Relaxed point defects in Ba2PtH4 (I4/mmm)

Each is one defect in a periodic cell, named by the atoms that it adds and removes. Nearby atoms may have rearranged, and its site needn't be the most stable one. Unless it was free, the lattice is the bulk crystal's, which may come from another functional.

One Ba vacancy (Ba17H36Pt9), relaxed in r2SCAN+rVV10:
62
Lattice="-6.1044 -6.1044 -7.1991 -6.1044 6.1044 -7.1991 6.1044 6.1044 -7.1991" pbc="T T T"
H -6.242 4.071 -18.108
H -4.113 6.21 -18.096
Ba -2.028 1.998 -16.505
Ba -2.031 10.176 -16.487
Ba -6.155 2.216 -16.366
Ba -2.232 6.121 -16.362
H -3.936 3.911 -15.913
Pt -0.055 0.018 -14.412
Pt -0.03 4.024 -14.398
Pt -3.978 3.949 -14.264
H -8.132 -0.016 -12.772
H -0.11 0.055 -12.757
H -0.011 8.082 -12.78
H -4.021 -0.03 -12.741
H -0.004 3.994 -12.739
Ba -2.101 2.071 -12.632
H -8.168 4.017 -12.615
H -4.077 4.042 -12.612
H -4.061 8.122 -12.618
Ba -10.139 2.01 -12.52
Ba -2.039 10.085 -12.538
Ba -6.103 1.981 -12.361
Ba -2.016 6.066 -12.355
H -6.087 4.068 -10.863
H -4.104 6.056 -10.859
H -8.193 -2.001 -10.781
H -3.966 -1.908 -10.776
H -3.918 1.864 -10.803
H -8.183 2.012 -10.825
H -1.902 3.886 -10.8
H 1.883 3.943 -10.77
H -2.049 8.147 -10.827
H 1.972 8.16 -10.78
H -6.119 -0.004 -10.683
H -0.029 6.09 -10.682
H 0.306 0.98 -10.437
H -0.294 1.451 -10.355
Ba -4.1 -4.101 -9.284
Ba -4.068 4.036 -9.249
Ba -4.092 -0.013 -9.003
Ba -0.015 4.06 -9.006
H -6.162 -2.035 -8.853
H -6.149 2.03 -8.892
H -6.092 6.068 -8.861
H -2.061 6.118 -8.885
H 2.006 6.133 -8.854
H -2.226 -2.112 -8.721
H -2.12 2.082 -8.74
H 2.1 2.197 -8.722
Pt -6.131 2.004 -7.236
Pt -2.045 6.102 -7.229
Pt 2.053 6.104 -7.201
Pt -2.171 -2.124 -7.07
Pt -2.152 2.117 -7.085
Pt 2.095 2.133 -7.072
Ba -0.022 -0.012 -5.481
H -2.136 2.104 -5.43
Ba -4.151 4.113 -5.174
Ba -4.123 -0.016 -5.124
Ba -0.016 4.093 -5.128
H -2.013 -0.027 -3.686
H -0.003 1.986 -3.685
